Relaxed structures from a DFT study of interstitial H in a stack of amorphous HfO2 between TiN(001) electrodes

They can include metastable forms and reference structures, such as a clean host or a free molecule. Learned potentials proposed many of the starting structures, and made any amorphous part.

A periodic cell (Hf53N65O106Ti65), relaxed in r2SCAN:
289
Lattice="10.79 0 0 0 10.79 0 -0.3902 -0.1193 27.2244" pbc="T T T"
N 10.29 4.455 -0.001
Ti 5.703 5.716 0.036
N 1.152 6.934 0.043
N 0.324 0.309 0.072
Ti 2.406 0.717 0.056
N 4.481 1.156 0.062
Ti 6.536 1.668 0.075
N 8.629 1.986 0.074
Ti 10.695 2.308 0.098
Ti 8.159 4.058 0.067
Ti 1.619 4.916 0.065
N 7.775 6.145 0.065
Ti 9.851 6.547 0.097
Ti 3.244 7.336 0.062
Ti 7.32 8.141 0.07
Ti 0.756 9.03 0.107
Ti 4.873 9.873 0.084
Ti 9.075 10.77 0.119
N 2.404 0.735 2.14
Ti 4.479 1.152 2.138
N 6.547 1.578 2.144
N 10.706 2.392 2.139
Ti 2.003 2.8 2.113
N 4.06 3.23 2.102
Ti 6.126 3.641 2.105
N 8.204 4.063 2.141
Ti 10.294 4.48 2.101
N 1.576 4.878 2.125
Ti 3.629 5.305 2.102
N 5.713 5.719 2.107
N 3.234 7.372 2.126
Ti 5.319 7.793 2.141
N 7.376 8.214 2.132
Ti 9.447 8.614 2.093
Ti 2.824 9.449 2.074
N 4.887 9.87 2.149
Ti 6.948 10.305 2.081
Ti 0.33 0.325 2.172
Ti 8.626 1.986 2.16
Ti 7.787 6.142 2.154
N 9.867 6.548 2.154
Ti 1.156 6.948 2.156
N 0.744 9.034 2.165
N 9.041 10.705 2.158
Ti 10.703 2.402 4.24
N 1.987 2.818 4.234
Ti 4.061 3.238 4.233
N 6.135 3.649 4.224
Ti 8.209 4.059 4.248
N 10.29 4.477 4.24
Ti 1.587 4.889 4.228
N 3.647 5.309 4.242
Ti 5.711 5.723 4.233
Ti 3.232 7.387 4.239
N 5.311 7.802 4.24
N 0.331 0.33 4.28
Ti 2.405 0.736 4.266
N 4.475 1.159 4.257
Ti 6.554 1.56 4.257
N 8.629 1.986 4.262
N 7.8 6.138 4.251
Ti 9.879 6.558 4.268
N 1.163 6.966 4.25
Ti 7.394 8.233 4.257
N 9.461 8.63 4.26
Ti 0.746 9.051 4.264
N 2.823 9.458 4.258
Ti 4.892 9.874 4.255
N 6.967 10.291 4.25
Ti 9.042 10.698 4.284
Ti 1.957 2.821 6.348
N 4.058 3.242 6.332
Ti 6.155 3.642 6.326
N 5.726 5.729 6.328
Ti 1.16 6.976 6.341
Ti 5.323 7.812 6.336
Ti 0.338 0.347 6.392
N 2.4 0.755 6.382
Ti 4.472 1.162 6.394
N 6.557 1.569 6.363
Ti 8.628 1.995 6.366
N 10.694 2.41 6.389
N 8.22 4.061 6.351
Ti 10.296 4.485 6.357
N 1.576 4.901 6.383
Ti 3.655 5.339 6.387
Ti 7.801 6.137 6.366
N 9.886 6.556 6.369
N 3.241 7.396 6.36
N 7.402 8.22 6.359
Ti 9.489 8.63 6.407
N 0.751 9.053 6.372
Ti 2.824 9.461 6.437
N 4.903 9.875 6.365
Ti 6.975 10.283 6.406
N 9.05 10.705 6.401
Ti 4.066 3.284 8.293
Ti 2.366 0.849 8.443
Ti 6.553 1.572 8.428
N 6.131 3.645 8.402
Ti 8.193 3.992 8.407
Ti 5.699 5.726 8.39
Ti 9.977 6.522 8.434
Ti 3.27 7.324 8.422
N 5.335 7.812 8.417
Ti 7.398 8.251 8.413
Ti 0.742 9.027 8.421
Ti 4.955 9.869 8.431
N 8.59 1.987 8.533
Ti -0.102 2.475 8.522
N 1.972 2.844 8.482
N 10.297 4.486 8.453
Ti 1.557 4.889 8.524
N 7.808 6.123 8.489
N 1.183 6.983 8.453
N 2.851 9.453 8.538
Ti 9.034 10.736 8.481
N 0.343 0.368 8.582
N 4.462 1.228 8.591
N 3.664 5.279 8.616
N 9.51 8.633 8.577
N 6.979 10.275 8.603
O 10.357 2.319 10.517
O 8.166 4.047 10.528
O 5.72 5.72 10.453
O 7.644 8.178 10.493
O 0.791 9.261 10.527
O 2.484 0.647 10.593
O 6.531 1.395 10.581
O 1.705 5.113 10.588
Hf 7.672 6.004 10.609
O 9.831 6.517 10.554
O 4.838 10.109 10.607
Hf 2.898 9.295 10.66
O 9.027 10.715 10.666
Hf 4.455 1.522 10.826
O 3.469 7.397 10.841
Hf 3.768 5.325 10.904
Hf 9.717 8.572 11.14
Hf 0.388 0.629 11.176
Hf 6.831 9.957 11.247
Hf 8.336 2.212 11.278
O 4.265 3.419 11.655
Hf 0.438 5.662 12.042
O 7.669 6.232 12.647
O 5.832 8.637 12.59
O 8.403 9.135 12.638
O 1.417 1.503 12.714
O 10.377 7.463 12.741
O 7.209 0.448 12.841
O 9.615 1.715 12.844
O 2.696 9.323 12.78
O -0.023 10.047 12.777
O 4.495 1.062 12.862
O 6.91 3.31 12.893
O 9.91 4.393 12.963
O 4.315 5.713 12.963
O 1.89 6.801 13.096
O 1.655 4.348 13.241
Hf 4.114 7.723 13.353
Hf 4.964 3.791 13.697
Hf 2.813 0.449 13.801
Hf 7.371 7.848 13.846
Hf 9.09 -0.002 13.904
Hf 8.017 4.65 13.859
Hf 0.435 2.833 13.972
Hf 0.858 8.425 14.056
Hf 6.071 0.555 14.595
Hf 2.088 5.591 14.829
O 5.638 7.368 14.765
O 4.413 10.072 14.774
O 6.244 4.786 14.947
O 2.279 2.019 14.956
O 7.468 9.562 14.97
O 7.917 1.314 15.112
O 5.073 2.234 15.103
O 2.959 7.687 15.088
O 10.029 9.399 15.225
O 1.803 10.007 15.21
O 10.527 1.314 15.316
O 3.625 4.38 15.309
O 8.228 6.484 15.301
O 9.004 3.892 15.418
O 0.394 6.826 15.42
O 0.718 4.31 15.582
Hf 9.987 5.417 16.422
Hf 6.188 6.259 16.441
Hf 3.499 2.603 16.488
Hf 3.652 9.274 16.465
Hf 8.954 2.24 16.616
Hf 0.36 10.501 16.623
O 6.192 -0.057 16.714
Hf 7.888 9.607 16.99
O 3.326 0.61 17.081
O 4.704 7.657 17.169
O 9.265 0.347 17.325
O 7.352 2.411 17.695
O 10.169 3.589 17.709
O 7.587 5.252 17.717
O 1.92 9.244 17.743
O 4.966 5.164 17.752
O 7.167 7.823 17.803
O 1.941 6.366 17.864
O 4.912 2.507 17.971
O 2.359 3.516 17.955
O 10.101 9.072 17.969
O 0.968 1.032 18.065
O 10.019 6.431 18.248
O 4.457 9.805 18.476
Hf 5.874 0.817 18.613
Hf 6.325 3.837 18.684
Hf 0.771 7.741 18.69
Hf 3.197 5.196 18.849
O 7.51 10.396 18.874
Hf 2.657 0.09 19.006
Hf 0.656 2.83 19.101
Hf 5.29 8.034 19.105
Hf 8.285 6.449 19.396
Hf 9.487 10.344 19.569
O 9.705 1.552 19.738
O 3.754 6.992 19.997
O 6.762 2.076 20.064
O 6.359 6.591 20.095
O 0.652 9.944 20.105
O 4.385 0.975 20.154
O 4.66 4.195 20.217
O 7.593 4.497 20.231
O 8.614 8.433 20.171
O 1.909 1.583 20.395
O 2.028 4.317 20.375
O 1.085 7.071 20.548
O 10.318 3.761 20.555
O 5.917 9.281 20.627
Hf 8.487 2.749 20.825
O 3.024 9.611 20.755
O 9.333 6.188 21.197
Hf 3.402 2.828 21.451
Hf 0.433 5.287 21.533
Hf 5.699 5.339 21.667
Hf 1.476 -0.063 21.806
Hf 2.754 7.595 21.811
Hf 7.631 9.038 21.831
Hf 4.685 10.418 21.794
O 9.039 10.598 21.775
O 3.266 0.939 22.532
O 8.396 2.352 22.748
O 4.937 3.483 22.687
O 4.159 6.159 22.701
O 6.635 7.23 22.654
O 4.234 8.669 22.81
O 2.185 3.519 22.931
O 1.706 6.177 22.878
O 1.682 9.1 22.939
O 0.53 1.175 23.043
O 7.046 4.766 23.015
O 6.413 10.359 22.951
O 10.049 4.773 23.135
Hf 8.521 6.173 23.059
O 8.976 8.181 23.101
Hf 9.42 0.982 23.572
Hf 2.947 5.227 24.333
Hf 5.171 7.547 24.303
Hf 1.708 2.371 24.637
Hf 5.923 3.592 24.584
O 8.562 10.512 24.945
O 5.126 5.548 25.01
O 3.08 7.253 25.008
Hf 2.329 9.277 24.963
O 6.113 1.615 25.077
O 10.347 2.293 25.052
O 3.601 3.296 25.096
Hf 9.835 4.308 25.118
O 9.251 6.383 25.058
O 6.939 8.278 25.128
Hf 9.209 8.464 25.111
O 4.544 9.541 25.144
Hf 6.392 10.446 25.059
O 2.129 0.504 25.177
O 7.849 3.892 25.245
O 1.187 4.534 25.166
O 0.34 8.928 25.23
N 1.604 2.638 27.096
N 5.727 3.558 27.081
N 2.432 9.299 27.142
Ti 3.675 3.094 27.212
N 3.241 5.183 27.183
N 4.92 7.657 27.212
N 9.041 8.519 27.221
N 6.567 10.213 27.182
